Relaxed point defects in TiSe4Li4 (Pnma)

Each is one defect in a periodic cell, named by the atoms that it adds and removes. Nearby atoms may have rearranged, and its site needn't be the most stable one. Unless it was free, the lattice is the bulk crystal's, which may come from another functional.

One Se vacancy (Li32Se31Ti8, charge +2), loosely relaxed in r2SCAN+rVV10:
71
Lattice="0 8.3925 -6.4014 0 8.3925 6.4014 14.5686 0 0" pbc="T T T"
Li 11.95 8.453 -5.528
Se 9.586 8.467 -4.839
Se 6.026 6.288 -4.681
Se 2.233 8.539 -4.746
Li 8.513 6.3 -4.166
Li 4.789 8.485 -4.236
Ti 8.55 10.491 -4.128
Li 14.359 8.254 -3.481
Li 14.391 4.603 -3.289
Ti 6.058 6.31 -2.302
Li 6.108 10.493 -2.31
Li 9.771 4.294 -2.232
Li 9.86 8.328 -2.218
Li 9.863 12.652 -2.218
Se 12.279 4.425 -1.703
Se 1.049 6.366 -1.664
Se 8.562 10.492 -1.744
Se 1.313 2.104 -1.602
Se 5.004 4.303 -1.554
Se 5.029 8.357 -1.607
Se 12.385 8.447 -1.599
Se 12.388 12.534 -1.598
Se 5.022 12.623 -1.605
Se 8.33 6.318 -1.544
Se 8.331 14.66 -1.543
Li 13.243 2.099 -1.235
Li 2.59 4.359 -1.045
Ti 13.336 6.388 -0.913
Li 2.728 8.11 -0.908
Li 2.718 12.873 -0.915
Ti 13.34 14.598 -0.913
Li 13.5 10.489 -0.723
Li 7.316 4.206 -0.007
Li 7.305 8.431 -0.029
Li 7.304 12.551 -0.027
Ti 1.194 2.102 0.865
Li 11.951 4.135 0.867
Li 1.211 6.251 0.959
Li 11.954 8.488 1.04
Li 11.962 12.497 1.048
Li 1.217 14.737 0.951
Se 6.274 2.1 1.499
Se 13.485 2.098 1.527
Se 13.282 6.29 1.465
Se 6.226 10.493 1.547
Se 13.292 14.698 1.467
Se 9.591 4.121 1.563
Se 2.272 8.473 1.609
Se 9.547 8.476 1.559
Se 2.266 12.513 1.608
Se 9.553 12.504 1.559
Se 2.227 4.054 1.663
Se 6.025 6.295 1.718
Se 13.6 10.487 1.838
Li 4.785 4.103 2.168
Li 8.512 6.285 2.236
Li 4.806 8.471 2.241
Li 4.799 12.51 2.242
Ti 1.334 10.492 2.307
Ti 8.509 10.492 2.299
Li 14.353 4.339 2.919
Li 14.377 7.995 3.112
Ti 6.059 6.273 4.099
Li 9.767 8.295 4.171
Li 6.065 10.493 4.189
Se 1.049 6.234 4.728
Se 12.272 8.169 4.704
Se 8.556 10.494 4.682
Se 5.009 8.288 4.848
Li 2.591 8.24 5.346
Li 7.316 8.384 6.394

One Se vacancy (Li32Se31Ti8, charge +1, atomic moments summing to 0.9 μB), loosely relaxed in r2SCAN+rVV10:
71
Lattice="0 8.3925 -6.4014 0 8.3925 6.4014 14.5686 0 0" pbc="T T T"
Li 11.974 8.496 -5.528
Se 9.583 8.474 -4.842
Se 6.047 6.291 -4.682
Se 2.236 8.502 -4.749
Li 8.529 6.299 -4.165
Li 4.751 8.472 -4.241
Ti 8.54 10.491 -4.127
Li 14.355 8.289 -3.506
Li 14.386 4.549 -3.311
Ti 6.069 6.311 -2.306
Li 6.095 10.492 -2.309
Li 9.785 4.283 -2.232
Li 9.878 8.334 -2.218
Li 9.881 12.646 -2.218
Se 12.264 4.412 -1.692
Se 1.03 6.347 -1.67
Se 8.552 10.493 -1.746
Se 1.34 2.105 -1.606
Se 5.012 4.312 -1.554
Se 5.034 8.345 -1.607
Se 12.373 8.454 -1.593
Se 12.377 12.528 -1.592
Se 5.029 12.636 -1.606
Se 8.34 6.317 -1.548
Se 8.34 14.661 -1.547
Li 13.305 2.099 -1.209
Li 2.575 4.347 -1.021
Ti 13.322 6.385 -0.915
Li 2.71 8.088 -0.9
Li 2.703 12.896 -0.905
Ti 13.324 14.6 -0.916
Li 13.502 10.489 -0.665
Li 7.31 4.208 -0.003
Li 7.301 8.427 -0.024
Li 7.301 12.556 -0.022
Li 7.31 16.773 -0.004
Ti 1.233 2.102 0.832
Li 11.975 4.092 0.867
Li 1.194 14.743 0.944
Li 1.189 6.245 0.952
Li 11.993 8.533 1.065
Li 12 12.452 1.071
Se 6.265 2.099 1.505
Se 13.486 2.098 1.538
Se 13.26 6.286 1.466
Se 6.221 10.492 1.55
Se 13.269 14.702 1.466
Se 9.587 4.114 1.56
Se 2.294 8.391 1.588
Se 9.548 8.484 1.556
Se 9.553 12.497 1.556
Se 2.29 12.594 1.589
Se 2.232 4.091 1.66
Se 6.047 6.292 1.719
Se 13.562 10.488 1.855
Li 4.748 4.116 2.162
Li 8.528 6.287 2.237
Li 4.765 8.452 2.232
Li 4.761 12.529 2.233
Ti 1.418 10.492 2.289
Ti 8.502 10.492 2.296
Li 14.349 4.303 2.895
Li 14.373 8.048 3.09
Ti 6.068 6.275 4.096
Li 9.78 8.305 4.17
Li 6.047 10.492 4.181
Se 1.03 6.25 4.723
Se 12.258 8.182 4.714
Se 8.537 10.493 4.68
Se 5.016 8.278 4.848
Li 2.574 8.254 5.373

One Ti vacancy (Li32Se32Ti7, charge -4), loosely relaxed in r2SCAN+rVV10:
71
Lattice="0 8.3925 -6.4014 0 8.3925 6.4014 14.5686 0 0" pbc="T T T"
Li 7.245 8.377 -6.34
Li 11.972 8.583 -5.414
Se 9.47 8.469 -4.793
Se 6.12 6.211 -4.611
Se 2.394 8.186 -4.471
Se 13.12 10.492 -4.475
Li 4.72 8.357 -4.176
Li 8.575 6.242 -4.066
Ti 8.465 10.492 -4.065
Li 0.077 8.662 -3.749
Ti 6.093 6.257 -2.229
Li 9.807 8.32 -2.172
Li 5.983 10.492 -2.205
Li 9.808 12.663 -2.174
Li 9.929 4.215 -2.13
Li 2.408 8.235 -1.905
Li 2.407 12.75 -1.904
Li 13.171 10.491 -1.79
Se 1.145 10.492 -1.727
Se 8.487 10.493 -1.679
Se 12.333 4.066 -1.585
Se 1.008 6.055 -1.603
Se 12.183 8.121 -1.606
Se 12.183 12.862 -1.606
Se 4.974 4.315 -1.47
Se 8.383 6.247 -1.471
Se 5.076 8.261 -1.504
Se 5.074 12.722 -1.505
Se 8.379 14.731 -1.471
Ti 13.319 6.134 -0.929
Ti 13.316 14.851 -0.926
Li 13.892 2.096 -0.465
Li 2.349 3.957 -0.468
Li 7.245 4.212 0.06
Li 7.242 8.347 0.13
Li 7.244 12.629 0.125
Ti 1.196 10.494 0.641
Li 12.166 8.43 0.933
Li 12.168 12.554 0.935
Li 11.976 4.011 0.987
Li 1.248 6.32 0.975
Li 1.245 14.668 0.981
Se 2.319 8.524 1.312
Se 2.318 12.462 1.314
Se 13.27 6.196 1.457
Se 13.513 10.491 1.501
Se 13.264 14.795 1.462
Se 6.191 2.099 1.599
Se 9.473 4.121 1.607
Se 9.604 8.518 1.624
Se 6.219 10.491 1.622
Se 9.607 12.463 1.625
Se 6.121 6.374 1.793
Se 2.395 4.414 1.931
Li 4.72 4.231 2.224
Li 8.576 6.345 2.336
Li 4.563 8.435 2.312
Li 4.562 12.546 2.314
Ti 8.499 10.491 2.359
Li 0.079 3.928 2.65
Li 0.31 8.762 3.333
Li 0.313 12.219 3.337
Ti 6.091 6.331 4.173
Li 5.971 10.491 4.229
Li 9.927 8.373 4.272
Se 1.447 10.49 4.696
Se 8.482 10.493 4.741
Se 1.008 6.536 4.804
Se 12.329 8.529 4.817
Se 4.977 8.273 4.931
Li 2.354 8.632 5.93

One Ti vacancy (Li32Se32Ti7, charge -3, atomic moments summing to 0.6 μB), loosely relaxed in r2SCAN+rVV10:
71
Lattice="0 8.3925 -6.4014 0 8.3925 6.4014 14.5686 0 0" pbc="T T T"
Li 7.257 8.373 -6.366
Li 11.972 8.577 -5.386
Se 9.476 8.471 -4.811
Se 6.108 6.244 -4.645
Se 2.326 8.291 -4.636
Se 13.176 10.487 -4.466
Li 4.692 8.392 -4.245
Li 8.566 6.248 -4.093
Ti 8.465 10.495 -4.086
Li 14.566 8.538 -3.728
Li 0.21 3.88 -2.922
Ti 6.077 6.288 -2.261
Li 9.795 8.327 -2.191
Li 5.963 10.494 -2.233
Li 9.8 12.656 -2.193
Li 9.934 4.23 -2.14
Li 2.428 8.333 -2.083
Li 2.43 12.665 -2.098
Li 13.203 10.494 -1.911
Se 8.47 10.495 -1.7
Se 12.359 4.108 -1.562
Se 1.025 6.196 -1.594
Se 12.178 8.175 -1.564
Se 1.179 10.499 -1.578
Se 12.183 12.815 -1.566
Se 1.496 2.092 -1.452
Se 5.001 4.308 -1.525
Se 8.36 6.271 -1.496
Se 5.009 8.273 -1.525
Se 5.005 12.713 -1.521
Se 8.358 14.708 -1.494
Ti 13.319 6.197 -0.888
Ti 13.318 14.79 -0.886
Li 2.513 4.207 -0.652
Li 13.776 2.095 -0.441
Li 7.256 4.219 0.036
Li 7.26 8.367 0.08
Li 7.262 12.612 0.076
Ti 1.188 10.493 0.812
Li 11.981 4.016 1.021
Li 1.249 6.367 0.996
Li 12.16 8.475 0.983
Li 12.164 12.506 0.981
Li 1.24 14.616 1.005
Se 13.272 6.233 1.499
Se 13.262 14.759 1.497
Se 6.19 2.101 1.565
Se 9.484 4.121 1.588
Se 2.262 8.55 1.641
Se 9.616 8.51 1.619
Se 6.244 10.492 1.583
Se 9.62 12.473 1.619
Se 13.53 10.488 1.703
Se 2.253 12.432 1.668
Se 2.327 4.308 1.765
Se 6.111 6.34 1.758
Li 4.688 4.201 2.156
Li 4.655 8.451 2.247
Li 4.655 12.53 2.247
Li 8.568 6.339 2.31
Ti 8.527 10.493 2.341
Li 0.008 4.043 2.664
Li 0.221 8.703 3.473
Ti 6.078 6.299 4.141
Li 6.004 10.493 4.192
Li 9.931 8.359 4.263
Se 8.502 10.494 4.722
Se 1.021 6.395 4.817
Se 12.356 8.48 4.837
Se 5.008 8.28 4.875
Li 2.522 8.37 5.744

One interstitial Se atom (Li32Se33Ti8, charge -2), loosely relaxed in r2SCAN+rVV10:
73
Lattice="0 8.3925 -6.4014 0 8.3925 6.4014 14.5686 0 0" pbc="T T T"
Li 7.222 8.356 -6.304
Li 12.059 8.481 -5.248
Se 9.536 8.314 -4.766
Se 2.305 8.484 -4.802
Se 6.232 10.449 -4.792
Se 5.783 6.294 -4.679
Li 8.243 6.292 -4.078
Li 4.679 8.552 -4.114
Ti 8.49 10.276 -3.934
Li 0.091 4.291 -3.238
Li 0.093 8.308 -3.236
Ti 5.688 6.296 -2.285
Li 6.013 10.475 -2.176
Li 10.024 4.52 -1.982
Li 10.022 8.068 -1.982
Li 9.79 12.469 -1.966
Se 12.513 4.097 -1.911
Se 12.509 8.494 -1.916
Se 0.931 6.299 -1.715
Se 7.91 6.295 -1.605
Se 5.05 12.715 -1.618
Se 12.272 12.684 -1.557
Se 1.332 2.046 -1.506
Se 8.48 2.315 -1.543
Se 4.83 4.211 -1.508
Se 4.833 8.382 -1.507
Se 8.476 10.278 -1.546
Se 1.332 10.542 -1.504
Se 8.419 14.681 -1.493
Li 2.388 4.341 -1.079
Li 2.39 8.252 -1.079
Li 13.433 2.042 -0.982
Li 13.432 10.545 -0.982
Li 2.58 12.694 -0.995
Ti 12.977 6.298 -0.89
Ti 13.349 14.691 -0.896
Se 10.646 6.295 -0.135
Li 7.226 4.177 -0.01
Li 7.235 8.415 -0.003
Li 7.226 12.621 0.092
Li 1.287 6.298 0.775
Ti 1.297 2.126 0.868
Li 11.979 4.204 0.905
Li 11.97 8.386 0.912
Ti 1.296 10.467 0.868
Li 1.276 14.691 0.948
Li 12.064 12.503 1.149
Se 13.562 6.299 1.525
Se 13.387 14.69 1.474
Se 13.593 2.182 1.59
Se 2.355 4.131 1.583
Se 2.358 8.464 1.582
Se 13.592 10.407 1.588
Se 6.226 10.538 1.61
Se 2.301 12.502 1.598
Se 9.543 12.668 1.636
Se 6.265 6.292 1.696
Se 9.641 3.811 1.873
Se 9.624 8.767 1.873
Li 4.812 4.163 2.142
Li 8.908 6.287 2.129
Li 4.814 8.426 2.143
Li 4.674 12.434 2.288
Ti 8.486 10.707 2.469
Li 0.009 4.318 3.046
Li 0.015 8.276 3.046
Ti 6.183 6.293 4.078
Li 6.014 10.51 4.228
Li 9.783 8.507 4.437
Se 1.071 6.299 4.744
Se 5.055 8.267 4.784
Se 12.266 8.301 4.845
Li 2.585 8.293 5.409

One interstitial Se atom (Li32Se33Ti8, charge -1, atomic moments summing to 0.7 μB), relaxed in r2SCAN+rVV10:
73
Lattice="0 8.3925 -6.4014 0 8.3925 6.4014 14.5686 0 0" pbc="T T T"
Li 7.213 8.34 -6.287
Li 12.067 8.471 -5.296
Se 9.553 8.362 -4.782
Se 2.312 8.494 -4.828
Se 6.19 10.431 -4.768
Se 5.91 6.29 -4.6
Li 8.389 6.29 -4.07
Li 4.689 8.486 -4.07
Ti 8.452 10.288 -3.932
Li 0.126 8.357 -3.251
Ti 5.906 6.29 -2.21
Li 9.965 4.391 -2.083
Li 9.967 8.189 -2.073
Li 5.993 10.473 -2.146
Se 12.465 4.133 -1.998
Se 12.465 8.469 -1.998
Li 9.776 12.49 -1.97
Se 0.95 6.301 -1.672
Se 5.028 12.711 -1.584
Se 12.276 12.683 -1.602
Se 1.331 2.103 -1.528
Se 8.47 2.285 -1.544
Se 4.918 4.263 -1.458
Se 8.178 6.289 -1.522
Se 4.921 8.32 -1.456
Se 8.469 10.302 -1.546
Se 1.333 10.491 -1.528
Se 8.387 14.679 -1.461
Li 13.424 2.066 -1.032
Li 2.461 4.359 -1.025
Ti 13.062 6.302 -1.043
Li 2.464 8.239 -1.022
Li 13.427 10.533 -1.031
Li 2.556 12.682 -1.041
Ti 13.342 14.693 -0.929
Li 7.299 4.126 0.103
Se 10.78 6.298 0.057
Li 7.3 8.457 0.103
Li 7.218 12.628 0.107
Li 11.927 4.08 0.794
Li 1.207 6.301 0.845
Li 11.921 8.52 0.801
Ti 1.284 2.137 0.851
Ti 1.286 10.461 0.851
Li 1.296 14.694 0.889
Li 12.071 12.524 1.106
Se 13.359 6.303 1.443
Se 13.417 14.695 1.434
Se 13.572 2.177 1.548
Se 13.573 10.422 1.547
Se 2.302 4.15 1.607
Se 2.306 8.449 1.607
Se 6.185 10.547 1.633
Se 2.309 12.5 1.573
Se 9.558 12.612 1.619
Se 6.231 6.287 1.729
Se 9.573 3.84 1.86
Se 9.561 8.734 1.863
Li 4.78 4.16 2.171
Li 4.784 8.421 2.171
Li 8.817 6.286 2.258
Li 4.686 12.492 2.329
Ti 8.449 10.688 2.47
Li 14.518 4.242 3.093
Li 14.523 8.361 3.098
Li 0.123 12.637 3.145
Ti 6.151 6.289 4.105
Li 5.994 10.503 4.256
Li 9.769 8.482 4.435
Se 1.043 6.302 4.674
Se 5.033 8.263 4.819
Se 12.272 8.309 4.8
Li 2.56 8.311 5.363

One interstitial Ti atom (Li32Se32Ti9, charge +4), loosely relaxed in r2SCAN+rVV10:
73
Lattice="0 8.3925 -6.4014 0 8.3925 6.4014 14.5686 0 0" pbc="T T T"
Li 12.069 8.312 -5.45
Ti 4.904 8.417 -4.792
Se 9.604 8.626 -4.845
Se 13.651 10.296 -4.759
Se 6.076 6.236 -4.677
Se 6.081 10.571 -4.737
Se 2.495 8.44 -4.638
Li 8.642 6.406 -4.18
Ti 8.514 10.565 -4.07
Li 14.348 8.114 -3.17
Li 14.537 12.514 -3.224
Li 3.244 10.678 -3.005
Li 9.917 4.338 -2.21
Ti 6.056 6.316 -2.239
Li 9.906 8.406 -2.223
Li 9.947 12.759 -2.225
Se 4.855 8.393 -1.995
Li 6.139 10.589 -2.011
Se 1.017 6.163 -1.67
Se 8.602 10.564 -1.706
Se 4.916 12.748 -1.721
Se 12.302 4.098 -1.602
Se 12.273 8.133 -1.606
Se 12.347 12.523 -1.626
Se 5.071 4.315 -1.511
Se 8.305 6.409 -1.544
Se 8.325 14.709 -1.517
Se 1.311 10.407 -1.411
Li 2.542 4.177 -1.135
Li 13.366 1.906 -1.021
Li 2.394 8.132 -0.978
Li 13.35 10.324 -0.961
Ti 13.31 6.115 -0.879
Ti 13.373 14.545 -0.905
Li 2.49 12.664 -0.84
Li 7.488 4.196 -0.287
Li 7.495 12.573 -0.075
Li 7.609 8.526 0.024
Ti 1.283 1.987 0.79
Li 1.285 14.621 0.928
Li 12.007 3.918 1.011
Li 1.207 6.157 0.956
Li 12.075 8.318 0.985
Ti 1.27 10.393 0.993
Li 12.068 12.381 0.989
Li 4.704 8.7 1.259
Se 6.297 10.61 1.402
Se 9.479 4.167 1.548
Se 13.312 6.113 1.499
Se 13.388 14.572 1.485
Se 2.332 3.964 1.59
Se 9.652 8.6 1.581
Se 9.614 12.59 1.59
Se 2.32 8.329 1.676
Se 13.57 10.352 1.67
Se 2.288 12.419 1.715
Se 6.057 6.658 1.84
Li 4.748 4.535 1.988
Li 4.701 12.448 2.227
Li 8.554 6.421 2.26
Ti 8.559 10.586 2.282
Li 14.373 8.133 3.089
Li 14.483 12.555 3.141
Li 9.913 8.413 4.146
Li 6 10.419 4.08
Ti 6.048 6.388 4.196
Li 2.628 8.205 4.326
Se 1.085 6.204 4.729
Se 8.493 10.561 4.676
Se 12.281 8.13 4.765
Se 1.311 10.355 4.861
Se 5.072 8.32 5.416
Li 7.707 8.536 6.128

One interstitial Ti atom (Li32Se32Ti9, charge +3, atomic moments summing to 0.9 μB), loosely relaxed in r2SCAN+rVV10:
73
Lattice="0 8.3925 -6.4014 0 8.3925 6.4014 14.5686 0 0" pbc="T T T"
Li 12.08 8.327 -5.443
Se 9.625 8.595 -4.846
Se 13.634 10.32 -4.762
Se 6.097 6.174 -4.703
Ti 4.911 8.378 -4.671
Se 2.411 8.414 -4.628
Li 8.622 6.388 -4.172
Ti 8.557 10.559 -4.087
Li 14.413 8.15 -3.187
Li 14.55 12.502 -3.222
Li 3.25 10.59 -3.028
Ti 6.031 6.34 -2.299
Li 9.889 4.35 -2.203
Li 9.904 8.383 -2.225
Li 9.921 12.768 -2.231
Li 6.17 10.599 -2.121
Se 4.843 8.442 -1.947
Se 8.624 10.563 -1.717
Se 4.921 12.726 -1.719
Se 12.298 4.133 -1.61
Se 1.035 6.161 -1.648
Se 8.292 6.416 -1.554
Se 12.297 8.156 -1.613
Se 12.336 12.542 -1.63
Se 5.059 4.328 -1.521
Se 8.308 14.718 -1.527
Se 1.298 10.423 -1.402
Li 2.556 4.157 -1.118
Li 13.35 1.936 -1.011
Li 2.411 8.15 -0.977
Li 13.348 10.349 -0.957
Ti 13.327 6.139 -0.878
Li 2.516 12.666 -0.856
Ti 13.374 14.556 -0.914
Li 7.46 4.209 -0.275
Li 7.457 12.58 -0.065
Li 7.583 8.517 0.009
Ti 1.279 1.956 0.795
Li 1.298 14.64 0.897
Li 12.014 3.947 1.007
Li 1.234 6.142 0.973
Li 12.065 8.333 0.984
Ti 1.266 10.41 0.995
Li 12.065 12.404 0.991
Li 4.707 8.683 1.24
Se 6.295 10.592 1.427
Se 9.506 4.178 1.543
Se 13.327 6.135 1.502
Se 13.401 14.583 1.474
Se 6.187 2.157 1.618
Se 2.354 3.927 1.599
Se 9.64 8.577 1.589
Se 9.616 12.577 1.59
Se 2.311 8.347 1.678
Se 13.562 10.372 1.667
Se 2.289 12.431 1.704
Se 6.022 6.635 1.828
Li 4.803 4.455 2.001
Li 8.509 6.404 2.26
Ti 8.558 10.574 2.287
Li 4.715 12.438 2.258
Li 14.391 8.16 3.099
Li 14.504 12.555 3.158
Li 5.986 10.404 4.112
Ti 6.012 6.407 4.201
Li 9.887 8.389 4.162
Li 2.646 8.231 4.366
Se 1.077 6.201 4.704
Se 8.502 10.556 4.675
Se 12.283 8.145 4.764
Se 1.278 10.363 4.855
Se 5.042 8.323 5.387
Li 7.645 8.536 6.161

Se in place of one Li atom (Li31Se33Ti8, charge +1), loosely relaxed in r2SCAN+rVV10:
72
Lattice="0 8.3925 -6.4014 0 8.3925 6.4014 14.5686 0 0" pbc="T T T"
Li 11.99 8.471 -5.411
Se 2.293 8.468 -4.79
Se 9.566 8.476 -4.809
Se 6.015 6.273 -4.698
Li 8.504 6.287 -4.167
Li 4.762 8.468 -4.229
Ti 8.511 10.491 -4.114
Li 14.555 8.24 -3.448
Li 0.09 4.114 -3.096
Ti 6.034 6.29 -2.317
Li 6.032 10.492 -2.284
Li 9.777 4.27 -2.223
Li 9.732 8.34 -2.198
Li 9.736 12.641 -2.199
Se 1.056 6.294 -1.652
Se 1.592 10.482 -1.672
Se 8.491 10.493 -1.729
Se 4.979 4.287 -1.594
Se 12.249 4.37 -1.594
Se 4.995 8.317 -1.602
Se 4.991 12.665 -1.602
Se 1.299 2.097 -1.471
Se 8.309 6.288 -1.544
Se 12.278 8.312 -1.526
Se 12.281 12.666 -1.525
Se 8.308 14.689 -1.544
Se 13.826 10.489 -1.356
Li 13.333 2.096 -1.097
Li 2.566 4.271 -0.969
Li 2.634 8.141 -0.907
Li 2.626 12.831 -0.915
Ti 13.382 6.279 -0.83
Ti 13.381 14.704 -0.83
Li 7.279 4.193 -0.019
Li 7.243 8.382 0.017
Li 7.244 12.597 0.015
Ti 0.953 10.487 0.801
Ti 1.248 2.097 0.896
Li 11.992 4.114 0.987
Li 1.265 6.328 0.997
Li 1.268 14.655 0.991
Li 12.051 8.542 1.183
Li 12.057 12.437 1.187
Se 6.242 2.099 1.505
Se 13.344 6.281 1.54
Se 6.219 10.492 1.523
Se 13.349 14.704 1.542
Se 13.521 2.097 1.573
Se 2.288 4.121 1.616
Se 9.57 4.112 1.592
Se 9.559 8.476 1.553
Se 2.176 8.595 1.573
Se 2.171 12.385 1.571
Se 9.564 12.504 1.554
Se 6.015 6.31 1.704
Se 13.466 10.487 2.104
Li 4.758 4.121 2.173
Li 8.504 6.298 2.234
Li 4.688 8.484 2.185
Li 4.683 12.497 2.184
Ti 8.504 10.491 2.28
Li 14.547 4.35 2.95
Li 0.091 8.47 3.303
Ti 6.034 6.296 4.084
Li 6.032 10.492 4.132
Li 9.772 8.317 4.177
Se 1.057 6.298 4.746
Se 8.516 10.493 4.671
Se 12.242 8.218 4.809
Se 4.985 8.302 4.807
Li 2.57 8.32 5.428
Li 7.28 8.396 6.382

Se in place of one Li atom (Li31Se33Ti8, charge +3), loosely relaxed in r2SCAN+rVV10:
72
Lattice="0 8.3925 -6.4014 0 8.3925 6.4014 14.5686 0 0" pbc="T T T"
Li 12.04 8.455 -5.453
Se 2.318 8.385 -4.802
Se 9.54 8.536 -4.798
Se 13.629 10.436 -4.768
Se 4.805 8.38 -4.55
Li 8.613 6.337 -4.134
Ti 8.452 10.48 -4.03
Li 14.56 12.551 -3.177
Li 14.403 8.361 -3.07
Li 9.896 4.289 -2.242
Ti 6.041 6.197 -2.232
Li 9.852 12.639 -2.161
Li 9.833 8.357 -2.132
Li 5.97 10.618 -2.114
Se 4.778 8.337 -2.03
Se 0.985 6.293 -1.689
Se 8.447 10.473 -1.664
Se 12.275 4.242 -1.603
Se 12.24 8.283 -1.604
Se 12.277 12.667 -1.633
Se 1.318 2.108 -1.494
Se 5.026 4.238 -1.478
Se 8.272 6.319 -1.493
Se 1.202 10.482 -1.489
Se 5.007 12.795 -1.47
Se 8.395 14.704 -1.501
Li 13.381 2.072 -1.008
Li 2.493 4.329 -1.043
Li 2.351 8.301 -1.01
Li 2.505 12.628 -0.996
Ti 13.285 6.264 -0.885
Li 13.288 10.48 -0.919
Ti 13.34 14.673 -0.928
Li 7.447 4.152 -0.187
Li 7.411 12.5 -0.122
Li 7.398 8.374 0.226
Li 1.231 14.56 0.848
Ti 1.288 2.147 0.854
Li 1.197 6.309 0.947
Ti 1.223 10.476 0.903
Li 12.006 4.072 1.019
Li 12.069 8.462 1.012
Li 12.041 12.523 1.001
Se 13.295 6.258 1.492
Se 6.231 10.437 1.538
Se 13.371 14.711 1.462
Se 6.085 2.26 1.6
Se 2.291 4.129 1.591
Se 9.465 4.066 1.602
Se 2.327 8.465 1.594
Se 9.604 8.517 1.564
Se 2.275 12.482 1.636
Se 9.539 12.529 1.558
Se 13.533 10.483 1.687
Se 6.02 6.463 1.818
Se 6.073 14.456 1.772
Li 4.634 4.383 2.344
Li 8.551 6.328 2.29
Ti 8.532 10.509 2.293
Li 4.631 12.306 2.272
Li 4.669 8.557 2.371
Li 14.505 8.31 3.115
Li 14.504 12.646 3.134
Li 9.93 8.338 4.134
Ti 6.113 6.36 4.201
Li 6.11 10.463 4.187
Se 1.051 6.255 4.686
Se 8.582 10.522 4.686
Se 12.314 8.297 4.758
Se 5.09 8.361 5.14
Li 2.514 8.264 5.192
Li 7.639 8.519 6.125

Se in place of one Li atom (Li31Se33Ti8, charge -1), loosely relaxed in r2SCAN+rVV10:
72
Lattice="0 8.3925 -6.4014 0 8.3925 6.4014 14.5686 0 0" pbc="T T T"
Li 7.271 8.417 -6.363
Se 3.086 8.452 -5.778
Li 12.16 8.416 -5.142
Se 9.57 8.493 -4.794
Se 6.062 6.315 -4.607
Li 8.538 6.316 -4.084
Ti 8.517 10.483 -4.053
Li 4.803 8.494 -4.034
Se 1.668 8.496 -3.869
Li 14.497 4.199 -3.084
Li 9.797 4.271 -2.166
Ti 6.036 6.295 -2.226
Li 9.817 8.323 -2.152
Li 6.007 10.522 -2.18
Li 9.796 12.658 -2.16
Se 8.49 10.492 -1.669
Se 1.07 2.083 -1.554
Se 12.205 4.3 -1.584
Se 12.224 8.283 -1.61
Se 12.224 12.577 -1.645
Se 4.952 4.301 -1.526
Se 0.99 6.169 -1.475
Se 8.318 6.292 -1.479
Se 4.987 8.299 -1.465
Se 4.939 12.724 -1.544
Se 8.297 14.695 -1.507
Se 1.305 10.624 -1.283
Li 2.444 4.157 -0.977
Li 2.397 8.309 -1.039
Li 13.39 10.4 -1.004
Li 13.237 2.111 -0.888
Ti 13.282 6.301 -0.868
Ti 13.237 14.605 -0.883
Li 2.491 12.796 -0.826
Li 7.328 8.441 -0.028
Li 7.26 4.192 0.069
Li 7.246 12.641 0.051
Ti 1.242 1.926 0.897
Li 11.971 8.474 0.945
Li 11.991 12.398 0.93
Li 12.021 4.12 1.024
Li 1.214 14.881 0.969
Li 1.178 6.22 1.066
Ti 1.231 10.54 1.059
Se 13.237 6.323 1.53
Se 6.207 10.552 1.53
Se 13.264 14.513 1.472
Se 6.245 2.102 1.594
Se 13.499 2.159 1.639
Se 2.254 3.969 1.63
Se 9.55 4.096 1.617
Se 9.531 8.505 1.616
Se 9.546 12.512 1.608
Se 6.062 6.235 1.706
Se 2.278 8.448 1.684
Se 13.481 10.454 1.676
Se 2.221 12.606 1.748
Li 4.775 8.443 2.02
Li 4.683 4.1 2.221
Li 4.677 12.571 2.243
Li 8.537 6.292 2.272
Ti 8.478 10.515 2.322
Li 14.492 4.153 3.145
Li 14.276 8.358 3.208
Ti 6.042 6.289 4.081
Li 6.007 10.559 4.122
Li 9.785 8.342 4.244
Li 2.412 8.365 4.386
Se 0.918 6.253 4.687
Se 5.02 8.339 4.662
Se 8.464 10.511 4.709
Se 12.181 8.264 4.906

Se in place of one Li atom (Li31Se33Ti8, charge -3), loosely relaxed in r2SCAN+rVV10:
72
Lattice="0 8.3925 -6.4014 0 8.3925 6.4014 14.5686 0 0" pbc="T T T"
Li 5.462 8.054 -5.522
Li 12.104 8.603 -5.407
Se 1.901 8.759 -5.17
Se 9.679 8.396 -4.921
Li 8.593 6.2 -4.248
Ti 8.531 10.376 -4.239
Se 4.219 7.983 -3.387
Li 0.05 4.375 -3.273
Li 0.092 8.688 -3.237
Ti 5.863 6.392 -2.372
Li 9.847 8.215 -2.368
Li 5.783 9.807 -2.355
Li 9.794 4.355 -2.274
Li 9.796 12.449 -2.218
Se 8.453 10.302 -1.841
Se 1.056 2.413 -1.69
Se 12.262 4.572 -1.727
Se 8.326 6.3 -1.66
Se 1.068 6.518 -1.75
Se 12.307 8.528 -1.712
Se 12.291 12.819 -1.692
Se 8.742 2.15 -1.617
Se 5.014 4.238 -1.593
Se 1.308 10.561 -1.542
Se 5.05 12.266 -1.513
Se 8.373 14.413 -1.454
Li 3.008 8.47 -1.259
Li 13.145 2.313 -1.076
Li 2.598 4.466 -1.086
Li 2.635 12.745 -1.084
Ti 13.38 6.53 -1
Li 13.407 10.672 -1.021
Ti 13.37 14.805 -0.961
Se 5.344 7.969 -0.476
Li 7.302 4.287 -0.002
Li 7.742 8.328 -0.046
Li 7.329 12.33 0.134
Ti 1.033 2.401 0.696
Li 1.334 6.501 0.844
Ti 1.295 10.588 0.843
Li 11.982 4.416 0.887
Li 11.991 8.652 0.913
Li 12.084 12.642 0.925
Li 1.331 14.788 0.85
Se 6.328 2.083 1.324
Se 13.388 6.521 1.382
Se 13.394 14.783 1.416
Se 9.716 12.336 1.55
Se 2.349 12.603 1.537
Se 13.356 2.385 1.565
Se 9.637 4.04 1.593
Se 2.287 4.278 1.552
Se 13.553 10.629 1.557
Se 6.279 14.211 1.608
Se 2.311 8.653 1.705
Se 9.676 8.297 1.775
Se 6.418 10.352 1.802
Se 6.118 5.874 1.97
Li 4.949 8.17 2.097
Li 4.705 3.805 2.328
Li 4.827 12.33 2.276
Li 8.547 6.139 2.421
Ti 8.677 10.379 2.438
Li 0.002 4.409 3.051
Li 14.522 8.567 3.083
Ti 6.064 5.975 4.304
Li 6.177 10.3 4.47
Se 1.053 6.384 4.642
Li 9.705 8.182 4.584
Se 12.295 8.403 4.744
Se 4.866 8.053 4.777
Li 2.423 8.612 5.087
